Relaxed structures: amorphous W77Cu23

A learned potential made each cell by melting and quenching, and DFT then relaxed it at 0 K.

A cell of the glass, with its volume free (Cu22W75), relaxed in r2SCAN:
97
Lattice="11.4204 0 0 0 11.4204 0 0 0 11.4204" pbc="T T T"
W 2.278 1.357 0.017
W 10.152 5.875 0.19
W 7.128 2.283 0.618
Cu 9.574 3.223 0.564
W 9.495 8.702 0.704
W 4.618 11.09 0.651
Cu 8.598 11.282 0.771
W 11.197 1.388 0.892
W 5.818 6.715 0.954
W 3.749 8.608 1.238
W 4.948 3.981 1.352
Cu 0.954 5.074 1.377
W 6.786 9.352 1.361
W 7.89 4.769 1.545
W 0.724 8.09 1.484
Cu 11.064 10.417 1.919
W 2.131 10.95 1.895
W 3.348 6.088 1.976
W 1.846 2.748 2.241
W 4.274 1.581 2.368
Cu 6.702 0.335 2.498
W 10.391 6.3 2.736
W 7.896 7.165 2.729
W 10.793 3.693 2.794
W 8.775 2.019 2.902
Cu 9.067 10.92 3.021
Cu 10.097 8.763 3.264
W 5.231 7.955 3.42
W 6.399 2.874 3.461
W 5.858 5.429 3.454
Cu 2.605 8.319 3.469
W 4.631 10.465 3.464
W 11.35 0.917 3.569
Cu 1.469 5.422 3.709
W 3.733 3.793 3.997
W 7.393 9.45 4.099
Cu 0.985 9.95 4.085
W 2.473 0.768 4.315
W 8.379 4.665 4.264
Cu 0.535 7.557 4.484
W 1.269 3.126 4.89
W 3.686 6.299 4.906
Cu 4.772 1.698 5.181
W 9.249 7.371 5.238
W 10.134 2.696 5.341
W 10.786 5.289 5.429
Cu 10.466 9.742 5.38
W 9.004 0.307 5.5
Cu 6.338 11.272 5.685
W 6.784 6.7 5.761
W 7.466 2.273 5.897
W 5.214 8.74 5.962
W 2.367 8.61 6.138
Cu 3.953 10.866 6.129
W 5.826 4.222 6.155
W 0.22 0.553 6.256
W 1.653 5.859 6.501
W 8.06 9.432 6.676
W 3.339 3.722 6.766
W 8.682 4.588 6.961
W 11.25 7.978 7.007
W 2.514 1.186 7.088
W 0.698 3.307 7.504
W 4.196 6.377 7.452
W 5.104 1.688 7.764
W 9.769 2.102 7.873
W 7.805 0.447 8.011
W 8.994 7.07 8.055
W 1.376 10.194 8.124
Cu 5.826 10.516 8.087
W 10.143 10.525 8.095
W 3.885 9.033 8.346
W 6.479 8.031 8.355
W 6.712 5.519 8.516
W 11.235 5.624 8.716
W 1.913 7.453 8.668
W 7.041 2.886 8.848
Cu 4.665 4.132 9.016
Cu 2.347 4.954 8.979
Cu 2.743 2.611 9.197
W 0.586 1.088 9.286
W 3.742 0.058 9.403
W 8.981 4.318 9.765
W 8.286 9.653 9.935
W 10.952 8.096 9.95
W 9.246 1.249 10.226
W 4.398 6.591 10.166
Cu 6.584 0.267 10.325
W 0.224 3.519 10.451
W 5.473 9.148 10.511
W 7.834 6.958 10.667
W 2.282 9.504 10.678
W 4.782 2.177 10.8
Cu 6.404 4.589 10.817
W 11.11 10.558 10.857
W 1.695 6.589 11.048
Cu 2.776 4.1 11.336

A cell of the glass, with its volume free (Cu24W79), relaxed in r2SCAN:
103
Lattice="11.6457 0 0 0 11.6457 0 0 0 11.6457" pbc="T T T"
W 7.338 2.19 0.008
W 7.515 8.888 0.053
W 7.557 6.006 0.394
W 4.587 1.177 0.486
W 4.824 9.846 0.576
Cu 10.309 2.576 0.699
W 5.583 4.103 0.687
W 10.079 7.483 0.796
W 1.005 3.947 1.341
W 2.883 8.21 1.292
W 0.559 0.946 1.49
W 7.065 0.055 1.562
Cu 3.249 5.436 1.565
W 0.36 9.523 1.65
Cu 8.376 3.725 1.66
W 9.355 10.168 1.773
W 0.871 6.683 1.998
W 5.486 7.008 2.071
W 3.081 2.496 2.22
W 10.413 5.145 2.245
W 2.541 11.016 2.425
Cu 8.222 7.396 2.475
W 9.237 1.275 2.59
W 6.21 2.525 2.667
W 6.772 9.371 2.795
W 4.918 0.133 3.043
W 7.286 5.22 3.293
W 11.514 2.647 3.396
W 4.712 4.6 3.382
W 10.407 8.386 3.375
W 4.263 9.192 3.48
W 11.37 11.225 3.646
W 3.092 6.861 3.817
W 1.825 4.476 3.855
W 1.584 9.177 4.173
W 1.923 1.101 4.338
W 8.675 10.955 4.288
W 8.744 3.157 4.391
Cu 9.537 6.012 4.409
W 0.376 6.8 4.689
W 5.93 7.034 4.673
Cu 6.459 1.137 4.763
W 4.104 2.469 4.896
W 8.324 8.19 5.089
W 6.26 10.089 5.283
W 6.366 3.796 5.381
W 3.902 11.406 5.475
W 10.684 1.237 5.645
W 11.002 4.269 5.57
Cu 4.036 5.407 5.74
W 10.701 9.525 5.769
W 4.025 8.273 6.035
Cu 7.993 5.71 6.13
W 1.509 2.944 6.247
W 8.128 0.785 6.468
W 1.011 11.206 6.48
W 1.658 5.627 6.672
Cu 1.374 8.45 6.826
Cu 10.753 6.724 6.91
Cu 8.43 10.012 6.87
Cu 5.573 1.781 6.971
W 6.392 8.205 7.172
W 9.325 2.94 7.316
Cu 5.886 5.684 7.312
Cu 4.143 3.696 7.372
Cu 8.797 7.731 7.624
Cu 3.206 10.039 7.641
W 3.069 1.157 7.702
W 5.791 11.078 7.732
Cu 6.797 3.622 7.867
W 0.339 1.836 8.305
Cu 8.666 5.226 8.348
W 3.754 6.781 8.273
W 10.029 0.045 8.358
W 11.197 4.544 8.443
W 10.914 9.175 8.399
W 7.606 1.375 8.937
W 2.206 4.076 8.946
W 0.931 6.81 8.876
W 1.17 10.82 9.071
W 8.129 9.769 9.323
W 5.396 9.064 9.436
W 7.042 6.873 9.532
W 5.002 2.221 9.62
W 4.789 4.896 9.731
W 3.859 11.282 9.805
Cu 9.761 2.402 9.853
W 9.793 7.045 9.885
W 2.907 8.678 9.992
Cu 7.182 4.094 10.069
W 2.206 1.578 10.394
Cu 0.293 3.272 10.63
W 6.368 11.405 10.573
Cu 11.415 0.717 10.663
W 9.446 4.682 10.928
W 2.439 6.008 10.925
W 10.418 9.888 10.893
W 0.648 8.149 11.054
W 8.946 0.241 11.241
Cu 11.635 5.655 11.24
W 4.921 7.086 11.186
Cu 3.237 3.578 11.427
W 1.895 10.743 11.567

A cell of the glass, with its volume free (Cu22W75), relaxed in r2SCAN:
97
Lattice="11.4142 0 0 0 11.4142 0 0 0 11.4142" pbc="T T T"
Cu 4.514 5.758 0.526
W 9.364 6.784 0.512
W 6.491 10.382 0.767
W 7.473 1.694 0.949
W 10.537 9.735 0.855
W 4.553 1.46 0.976
W 1.176 2.637 1.057
W 8.747 4.061 1.292
Cu 3.732 3.791 1.501
W 0.018 5.077 1.511
W 6.962 6.037 1.56
W 1.623 11.343 1.599
W 5.022 8.029 1.793
W 2.044 8.841 1.827
W 10.44 1.135 1.948
Cu 2.501 6.326 1.921
W 8.17 8.611 1.985
Cu 6.248 3.617 2.25
Cu 11.162 7.635 2.258
W 4.179 10.646 2.458
W 8.48 11.258 2.763
Cu 3.123 1.482 3.088
Cu 9.094 5.896 3.125
W 5.962 1.072 3.217
Cu 10.781 3.316 3.28
W 4.783 5.757 3.33
W 11.071 10.297 3.395
W 2.136 4.031 3.475
W 8.193 2.569 3.677
W 6.412 9.884 3.667
Cu 4.591 3.205 3.789
Cu 0.897 1.366 3.883
W 0.325 5.787 3.965
Cu 2.238 10.394 4
W 6.972 7.381 4.163
W 4.173 8.462 4.155
Cu 10.084 7.681 4.404
Cu 1.051 8.354 4.448
Cu 10.059 1.185 4.687
W 6.975 4.72 4.704
W 2.746 6.39 4.839
W 8.718 9.592 5.016
W 4.384 11.307 5.243
W 9.689 4.511 5.382
W 7.485 0.34 5.503
W 2.803 2.2 5.576
W 5.885 2.322 5.849
W 1.24 4.362 6.104
W 4.343 4.391 6.051
W 1.418 11.266 6.129
W 5.338 6.772 6.195
W 2.845 8.858 6.366
W 6.009 9.29 6.434
W 0.189 6.714 6.494
W 8.626 6.993 6.46
W 10.919 9.171 6.604
W 8.61 2.569 6.723
W 0.142 2.181 6.777
W 9.961 0.091 6.965
W 7.176 4.906 7.416
Cu 5.551 0.274 7.478
W 2.98 6.405 7.537
W 8.335 9.493 7.84
W 10.126 4.467 7.948
W 3.3 1.393 7.986
W 2.836 3.858 8.159
W 5.748 2.977 8.416
Cu 6.911 7.383 8.38
W 7.834 0.655 8.453
Cu 4.608 8.078 8.475
W 1.323 8.473 8.469
W 0.855 0.097 8.592
W 3.555 10.338 8.616
Cu 10.174 1.751 8.936
W 0.955 5.701 8.876
W 9.889 7.209 8.851
W 4.901 5.498 9.231
W 6.225 9.886 9.432
W 10.447 9.773 9.497
W 1.016 2.793 9.684
W 8.098 3.016 9.699
W 7.911 5.65 10.046
W 5.703 0.96 10.133
Cu 3.842 3.06 10.345
W 2.628 0.852 10.582
W 10.574 4.729 10.558
W 3.085 7.427 10.622
Cu 8.329 8.798 10.624
W 1.484 9.853 10.735
W 8.732 0.024 10.853
W 6.017 7.621 10.895
Cu 11.393 0.529 10.985
W 6.144 3.91 11.117
W 2.142 4.882 11.08
W 0.439 7.352 11.084
Cu 10.034 2.387 11.249
W 4.013 10.07 11.309

A cell of the glass, with its volume free (Cu24W79), relaxed in r2SCAN:
103
Lattice="11.6567 0 0 0 11.6567 0 0 0 11.6567" pbc="T T T"
W 5.469 5.977 0.073
W 9.987 5.361 0.162
W 3.513 3.569 0.5
Cu 4.029 7.925 0.537
Cu 6.427 8.679 0.539
W 10.968 9.778 0.573
W 10.685 2.795 0.72
W 0.826 5.255 0.995
W 1.607 7.902 0.995
W 9.267 0.23 1.537
W 5.686 1.489 1.616
W 4.073 10.219 1.635
Cu 6.916 10.894 1.646
W 0.342 0.527 1.813
W 2.994 0.92 1.82
W 8.09 6.301 1.796
W 10.801 7.496 1.867
W 5.996 4.432 1.979
W 8.284 2.965 2.073
W 3.238 5.653 2.138
W 8.371 8.948 2.373
W 1.25 3.217 2.5
Cu 1.312 9.952 2.504
W 5.667 7.025 2.611
W 10.267 4.654 2.935
W 3.921 3.118 3.12
Cu 3.007 8.013 3.101
W 10.453 1.647 3.447
W 0.88 6.137 3.523
W 5.84 9.559 3.453
W 10.372 10.195 3.493
W 7.74 0.261 3.877
W 4.812 0.488 3.97
W 6.428 2.775 4.02
W 9.679 7.493 4.211
W 2.026 1.534 4.318
W 7.951 5.173 4.291
W 3.082 10.264 4.278
W 4.874 5.223 4.673
W 0.713 8.547 4.657
W 2.259 4.436 4.941
W 6.849 7.422 4.923
W 8.786 2.765 5.05
W 11.519 3.453 5.04
W 0.588 11.209 5.007
Cu 4.316 7.993 5.084
Cu 8.199 9.631 5.079
W 4.264 2.598 5.689
W 9.565 0.314 5.757
W 11.052 5.938 5.79
W 5.491 10.167 5.95
W 2.297 6.814 6.086
W 6.374 0.965 6.327
W 3.25 0.179 6.484
W 6.405 4.019 6.577
W 10.469 9.57 6.582
W 8.931 7.33 6.731
Cu 9.209 4.438 6.946
W 1.865 2.336 7.048
W 5.086 6.376 7.137
Cu 10.744 2.344 7.205
Cu 3.441 4.454 7.234
W 1.747 9.653 7.222
Cu 0.254 0.172 7.462
Cu 8.435 1.983 7.514
W 6.601 8.357 7.544
W 7.849 10.713 7.509
Cu 3.947 8.588 7.624
W 0.694 4.69 7.664
W 0.13 7.717 7.827
W 4.714 2.14 8.292
W 7.381 5.83 8.323
W 4.765 10.979 8.42
W 2.453 6.445 8.652
W 9.723 0.131 8.824
Cu 7.123 3.237 8.897
W 10.103 5.942 8.915
Cu 9.215 8.714 9.003
W 2.187 0.281 9.173
Cu 0.334 2.163 9.204
W 6.835 0.658 9.35
W 5.005 4.804 9.368
W 11.591 9.92 9.443
W 2.765 3.288 9.511
W 9.656 3.464 9.542
Cu 4.805 7.57 9.694
Cu 6.598 9.584 9.776
W 2.201 8.729 9.97
W 0.538 4.49 10.27
Cu 7.285 7.354 10.304
W 0.092 7.223 10.698
Cu 4.28 9.843 10.705
W 11.133 0.479 10.913
W 3.926 1 10.947
W 7.692 4.741 10.933
W 8.673 10.59 10.927
W 8.508 1.772 11.118
W 5.869 2.865 11.079
Cu 2.849 5.964 11.079
Cu 5.983 11.291 11.363
Cu 1.465 2.076 11.517
Cu 9.178 7.979 11.499
W 1.881 10.846 11.653

A cell of the glass, with its volume free (Cu22W75), relaxed in r2SCAN:
97
Lattice="11.4384 0 0 0 11.4384 0 0 0 11.4384" pbc="T T T"
W 3.714 11.18 0.018
W 5.426 1.775 0.138
W 1.892 1.691 0.208
W 8.463 11.267 0.181
W 1.898 4.782 0.433
Cu 1.122 7.341 0.651
W 3.954 6.82 0.892
W 6.815 3.923 1.015
W 10.732 0.886 1.084
Cu 8.207 8.844 1.053
W 1.367 10.25 1.092
Cu 6.16 10.823 1.169
W 3.754 3.352 1.402
Cu 4.234 9.274 1.481
Cu 10.991 5.456 1.627
Cu 6.231 7.872 1.923
Cu 7.297 1.546 1.983
W 9.383 3.247 2.04
W 8.385 6.211 2.232
W 10.531 7.992 2.193
Cu 4.56 0.839 2.407
W 0.793 3.326 2.589
W 5.251 5.371 2.577
W 1.883 1.037 2.788
Cu 8.212 11.071 2.789
W 2.388 5.776 2.911
Cu 1.557 8.398 2.974
W 10.85 10.334 2.972
Cu 3.138 10.317 3.255
Cu 5.793 2.715 3.4
W 5.676 9.993 3.548
W 4.123 7.836 3.557
W 8.465 8.707 3.749
W 10.74 1.312 3.808
W 3.383 3.268 4.002
Cu 0.088 6.517 4.01
W 7.321 4.636 4.183
W 6.459 7.154 4.445
W 8.385 2.292 4.489
W 10.449 4.046 4.55
Cu 1.403 10.521 4.805
W 3.873 0.877 4.913
W 6.542 0.571 4.995
W 9.152 6.558 5.114
W 1.552 4.715 5.214
W 9.09 10.903 5.187
W 4.329 5.324 5.292
W 2.199 7.389 5.334
Cu 10.899 8.801 5.253
W 1.187 2.07 5.536
Cu 6.731 9.547 5.781
W 4.139 9.902 5.771
W 5.923 3.091 6.108
W 8.808 4.167 6.641
W 4.718 7.523 6.631
W 9.957 1.84 6.651
W 6.904 5.881 6.729
W 11.284 6.662 6.772
W 11.287 11.138 6.776
W 3.275 2.985 7.037
W 8.386 8.16 6.983
W 2.455 0.231 7.095
W 1.565 9.08 7.183
W 5.335 0.599 7.374
W 0.263 4.129 7.411
W 2.275 6.05 7.629
W 8.142 10.99 7.552
W 4.691 5.156 8.106
Cu 6.034 9.413 8.078
Cu 7.697 2.04 8.151
W 10.411 9.195 8.324
W 0.756 1.84 8.524
W 9.279 6.279 8.59
W 3.745 10.092 8.85
Cu 6.624 7.211 8.851
W 9.841 3.305 9.026
W 7.27 4.57 9.075
W 5.454 2.759 9.159
Cu 4.322 7.575 9.223
W 9.808 0.399 9.38
W 3.454 1.236 9.386
W 2.535 3.75 9.526
W 0.919 8.05 9.498
W 1.156 10.817 9.626
W 6.543 0.074 9.74
W 8.213 9.115 9.773
W 0.163 5.513 9.914
Cu 2.69 6.324 10.128
W 5.7 9.038 10.805
W 4.884 4.87 10.867
Cu 2.908 8.758 10.93
W 8.295 2.255 10.964
W 9.879 7.281 11.086
W 7.098 6.564 11.249
W 11.191 3.175 11.265
W 9.115 4.87 11.25
W 10.644 9.695 11.285

A cell of the glass, with its volume free (Cu24W79), relaxed in r2SCAN:
103
Lattice="11.6571 0 0 0 11.6571 0 0 0 11.6571" pbc="T T T"
Cu 8.61 0.662 0.02
W 10.365 2.788 0.145
W 3.649 6.224 0.166
W 2.006 11.058 0.529
W 1.061 4.856 0.627
W 8.425 4.957 0.821
W 1.225 2.128 0.883
W 6.275 0.219 0.974
W 10.998 7.282 1.029
W 3.775 1.382 1.137
Cu 7.633 7.51 1.053
W 10.876 0.005 1.226
W 5.883 3.197 1.305
Cu 5.394 8.49 1.395
Cu 5.963 5.772 1.512
W 9.417 9.403 1.556
W 8.4 2.476 1.828
W 3.42 4.16 1.906
W 10.645 4.741 2.232
W 3.117 9.094 2.244
W 1.566 6.679 2.449
W 0.597 9.509 2.39
Cu 8.459 0.084 2.502
Cu 6.935 9.852 2.468
Cu 9.055 6.745 2.738
W 4.584 11.195 2.856
W 1.567 0.41 2.989
W 10.727 1.898 2.977
W 4.218 6.828 3.041
Cu 1.206 3.449 3.21
W 6.284 1.585 3.349
W 8.031 4.311 3.668
W 5.397 4.454 3.897
W 6.721 6.837 3.861
W 10.897 8.061 3.956
Cu 8.331 8.787 3.978
W 10.239 10.848 3.995
W 3.556 2.147 4.118
W 2.875 5.119 4.41
W 5.103 9.057 4.399
W 2.842 10.714 4.743
W 10.596 3.767 4.84
W 0.416 5.885 4.82
W 7.292 11.161 4.83
W 8.882 1.584 4.93
W 2.116 8.015 4.885
W 0.381 1.171 5.236
W 9.387 6.383 5.309
W 0.347 10.081 5.689
W 6.439 2.65 5.754
W 4.989 0.378 5.86
W 1.438 3.521 5.855
W 4.542 6.814 5.947
Cu 7.003 8.222 6.131
W 6.752 5.498 6.168
W 9.395 9.15 6.213
W 4.154 3.933 6.38
Cu 2.77 1.441 6.644
W 8.782 3.879 6.601
Cu 11.422 7.592 6.7
W 9.739 11.633 6.867
W 2.143 6.107 7.039
Cu 4.49 9.261 6.965
Cu 6.75 10.456 7.218
Cu 2.722 10.856 7.237
W 10.849 2.35 7.382
Cu 1.8 8.713 7.43
W 7.324 1.324 7.735
W 11.422 5.047 7.72
Cu 0.698 0.235 7.828
W 9.057 6.501 7.923
W 4.788 2.396 8.328
W 2.265 3.427 8.307
W 6.963 4.03 8.44
W 6.381 6.961 8.378
W 10.849 9.751 8.519
W 8.298 9.016 8.643
W 4.691 11.471 8.661
W 4.32 5.401 8.754
W 9.485 3.633 9.232
W 3.512 7.858 9.24
Cu 5.75 9.323 9.236
Cu 9.333 0.983 9.34
W 0.286 7.576 9.306
W 2.119 10.133 9.651
Cu 7.114 11.308 9.804
W 1.743 5.598 9.851
W 0.45 3.1 10.022
W 2.662 1.106 10.071
Cu 7.988 5.808 10.125
W 11.647 0.472 10.334
Cu 9.314 10.496 10.55
W 5.524 1.583 10.603
W 5.832 4.612 10.737
W 10.589 5.479 10.677
W 9.379 7.919 10.681
W 5.799 7.326 10.824
Cu 7.765 2.771 10.868
W 3.326 3.549 10.877
W 11.522 9.598 11.259
W 4.444 10.435 11.266
Cu 7.196 9.563 11.497
W 1.89 8.046 11.591
